Relaxed structures: P4/nmm CaHI(001) on Fd-3m Si(100)

5 cells of CaHI(001) on 5 of Si(100), with [1-20] along [01-3]; the film is strained by −4.3% and −4.3% in the plane and +6.8% along its normal. The learned potential PET-MAD placed the film on the substrate, for up to three pairs of terminations. DFT then relaxed up to 6 Å on each side of the interface, with the rest of the substrate held and the rest of the film rigid, and the same atoms of each slab alone.

The interface (30 Ca, 40 H, 30 I and 85 Si atoms), relaxed in r2SCAN+rVV10:
185
Lattice="3.8403 7.6806 0 -7.6806 3.8403 0 0 0 64" pbc="T T F"
H -1.918 1.659 6.776
H -5.758 5.5 6.776
H -1.918 5.5 6.776
H 1.923 5.5 6.776
H -1.918 9.34 6.776
H -5.766 3.691 7.925
H -1.926 3.691 7.925
H -5.766 7.531 7.925
H -1.926 7.531 7.925
H 1.915 7.531 7.925
Si -1.92 2.223 8.149
Si -5.761 6.063 8.149
Si -1.92 6.063 8.149
Si 1.92 6.063 8.149
Si -1.92 9.904 8.149
Si -0.001 1.895 9.44
Si -3.842 5.736 9.44
Si -0.001 5.736 9.44
Si -3.842 9.576 9.44
Si -0.001 9.576 9.44
Si -3.84 3.818 10.797
Si 0 3.818 10.797
Si -3.84 7.658 10.797
Si 0 7.658 10.797
Si -3.84 11.498 10.797
Si -5.761 3.842 12.153
Si -1.921 3.842 12.153
Si 1.92 3.842 12.153
Si -1.921 7.683 12.153
Si 1.92 7.683 12.153
Si -1.92 1.92 13.508
Si -5.76 5.76 13.508
Si -1.92 5.76 13.508
Si 1.92 5.76 13.508
Si -1.92 9.601 13.508
Si -3.84 1.92 14.865
Si 0 1.92 14.865
Si -3.84 5.76 14.865
Si 0 5.76 14.865
Si -3.84 9.601 14.865
Si 0 0 16.223
Si -3.84 3.84 16.223
Si 0 3.84 16.223
Si -3.84 7.681 16.223
Si 0 7.681 16.223
Si -5.76 3.84 17.581
Si -1.92 3.84 17.581
Si 1.92 3.84 17.581
Si -1.92 7.681 17.581
Si 1.92 7.681 17.581
Si -1.92 1.92 18.939
Si -5.76 5.76 18.939
Si -1.92 5.76 18.939
Si 1.92 5.76 18.939
Si -1.92 9.601 18.939
Si -3.84 1.92 20.296
Si 0 1.92 20.296
Si -3.84 5.76 20.296
Si 0 5.76 20.296
Si -3.84 9.601 20.296
Si 0 0 21.654
Si -3.84 3.84 21.654
Si 0 3.84 21.654
Si -3.84 7.681 21.654
Si 0 7.681 21.654
Si -5.76 3.84 23.012
Si -1.92 3.84 23.012
Si 1.92 3.84 23.012
Si -1.92 7.681 23.012
Si 1.92 7.681 23.012
Si -1.92 1.92 24.369
Si -5.76 5.76 24.369
Si -1.92 5.76 24.369
Si 1.92 5.76 24.369
Si -1.92 9.601 24.369
Si 0.007 1.971 25.701
Si -3.837 5.675 25.711
Si -0.005 5.831 25.727
Si -3.843 9.533 25.722
Si -3.847 1.931 25.779
Si -7.66 3.841 26.977
Si 0.025 3.924 27.066
Si -3.855 7.567 27.066
Si -3.865 3.827 27.19
Si -0.02 7.702 27.18
Si -5.767 7.573 28.444
Si 1.986 7.678 28.448
Si -5.856 3.948 28.497
Si -1.893 3.949 28.507
Si -1.988 7.514 28.52
Si -0.898 1.97 29.256
Si -2.732 9.566 29.346
Si 2.684 5.697 29.415
Si -1.171 5.735 29.846
Si -6.328 5.799 29.91
I -3.501 5.787 32.629
I -1.249 2.705 32.725
I 1.844 5.017 32.739
I -0.442 8.121 32.704
I -6.605 3.46 32.768
Ca -0.84 5.41 34.339
Ca -6.21 6.168 34.326
Ca -3.912 3.104 34.373
Ca 2.228 7.701 34.38
Ca -3.136 8.46 34.366
H -0.066 1.183 35.621
H -2.759 1.563 35.637
H 0.312 3.86 35.612
H -2.372 4.259 35.62
H -5.055 4.646 35.617
H 0.69 6.551 35.629
H -1.988 6.931 35.621
H -4.674 7.305 35.615
H -1.603 9.62 35.638
H -4.295 10 35.638
Ca -1.217 2.715 36.888
Ca -6.597 3.482 36.883
Ca 1.848 5.009 36.882
Ca -3.524 5.785 36.901
Ca -0.453 8.087 36.898
I -3.909 3.095 38.54
I -0.837 5.4 38.54
I -6.213 6.168 38.54
I 2.236 7.704 38.54
I -3.141 8.472 38.54
I -1.22 2.712 42.002
I -6.596 3.48 42.002
I 1.852 5.016 42.002
I -3.524 5.785 42.002
I -0.452 8.089 42.002
Ca -3.907 3.095 43.678
Ca -0.835 5.4 43.678
Ca -6.212 6.168 43.678
Ca 2.237 7.704 43.678
Ca -3.139 8.472 43.678
H -0.066 1.173 44.949
H -2.756 1.558 44.949
H 0.317 3.862 44.949
H -2.37 4.245 44.949
H -5.06 4.631 44.949
H 0.702 6.549 44.949
H -1.988 6.935 44.949
H -4.675 7.317 44.949
H -1.602 9.622 44.949
H -4.292 10.007 44.949
Ca -1.219 2.712 46.218
Ca -6.596 3.48 46.218
Ca 1.853 5.017 46.218
Ca -3.523 5.785 46.218
Ca -0.451 8.089 46.218
I -3.909 3.095 47.891
I -0.837 5.4 47.891
I -6.213 6.168 47.891
I 2.236 7.704 47.891
I -3.141 8.472 47.891
I -1.22 2.712 51.353
I -6.596 3.48 51.353
I 1.852 5.016 51.353
I -3.524 5.785 51.353
I -0.452 8.089 51.353
Ca -3.907 3.095 53.028
Ca -0.835 5.4 53.028
Ca -6.212 6.168 53.028
Ca 2.237 7.704 53.028
Ca -3.139 8.472 53.028
H -0.069 1.173 54.29
H -2.756 1.558 54.291
H 0.316 3.862 54.291
H -2.373 4.246 54.29
H -5.061 4.63 54.291
H 0.699 6.55 54.29
H -1.988 6.934 54.291
H -4.677 7.318 54.29
H -1.605 9.622 54.29
H -4.293 10.007 54.291
Ca -1.221 2.712 55.558
Ca -6.597 3.48 55.558
Ca 1.851 5.016 55.558
Ca -3.525 5.784 55.558
Ca -0.453 8.088 55.558
I -3.909 3.095 57.222
I -0.836 5.399 57.222
I -6.213 6.167 57.222
I 2.236 7.703 57.222
I -3.141 8.472 57.222

The strained slab of P4/nmm CaHI(001) alone (30 Ca, 30 H and 30 I atoms), relaxed in r2SCAN+rVV10:
90
Lattice="3.8403 7.6806 0 -7.6806 3.8403 0 0 0 38.4" pbc="T T F"
I -1.216 2.712 6.933
I -6.591 3.479 6.933
I 1.857 5.015 6.933
I -3.52 5.783 6.933
I -0.448 8.088 6.933
Ca -3.904 3.097 8.6
Ca -0.832 5.402 8.598
Ca -6.209 6.169 8.599
Ca 2.241 7.705 8.598
Ca -3.136 8.473 8.6
H -0.066 1.174 9.864
H -2.752 1.557 9.864
H 0.32 3.861 9.864
H -2.369 4.245 9.864
H -5.056 4.63 9.864
H 0.704 6.55 9.863
H -1.985 6.933 9.866
H -4.674 7.319 9.865
H -1.602 9.623 9.864
H -4.288 10.004 9.867
Ca -1.217 2.71 11.127
Ca -6.593 3.478 11.13
Ca 1.855 5.014 11.129
Ca -3.521 5.782 11.129
Ca -0.448 8.086 11.128
I -3.903 3.094 12.786
I -0.831 5.398 12.786
I -6.207 6.166 12.786
I 2.241 7.702 12.786
I -3.135 8.47 12.786
I -1.214 2.711 16.247
I -6.591 3.479 16.247
I 1.858 5.015 16.247
I -3.518 5.783 16.247
I -0.446 8.087 16.247
Ca -3.902 3.094 17.923
Ca -0.83 5.398 17.923
Ca -6.206 6.166 17.923
Ca 2.243 7.702 17.923
Ca -3.134 8.47 17.923
H -0.061 1.171 19.194
H -2.75 1.557 19.194
H 0.322 3.861 19.194
H -2.365 4.244 19.194
H -5.054 4.629 19.194
H 0.707 6.548 19.194
H -1.982 6.933 19.194
H -4.669 7.316 19.194
H -1.597 9.62 19.194
H -4.286 10.005 19.194
Ca -1.214 2.711 20.464
Ca -6.59 3.479 20.464
Ca 1.859 5.015 20.464
Ca -3.518 5.783 20.464
Ca -0.446 8.087 20.464
I -3.903 3.094 22.136
I -0.831 5.398 22.136
I -6.207 6.166 22.136
I 2.241 7.702 22.136
I -3.135 8.47 22.136
I -1.214 2.711 25.598
I -6.591 3.479 25.598
I 1.858 5.015 25.598
I -3.518 5.783 25.598
I -0.446 8.087 25.598
Ca -3.902 3.094 27.273
Ca -0.83 5.398 27.273
Ca -6.206 6.166 27.273
Ca 2.243 7.702 27.273
Ca -3.134 8.47 27.273
H -0.063 1.172 28.536
H -2.751 1.556 28.536
H 0.321 3.86 28.536
H -2.367 4.244 28.536
H -5.055 4.628 28.536
H 0.705 6.548 28.536
H -1.983 6.932 28.536
H -4.672 7.316 28.536
H -1.599 9.62 28.536
H -4.287 10.005 28.536
Ca -1.215 2.71 29.803
Ca -6.591 3.478 29.803
Ca 1.857 5.014 29.803
Ca -3.519 5.782 29.803
Ca -0.447 8.086 29.803
I -3.903 3.093 31.468
I -0.831 5.398 31.468
I -6.207 6.166 31.468
I 2.241 7.702 31.468
I -3.135 8.47 31.468
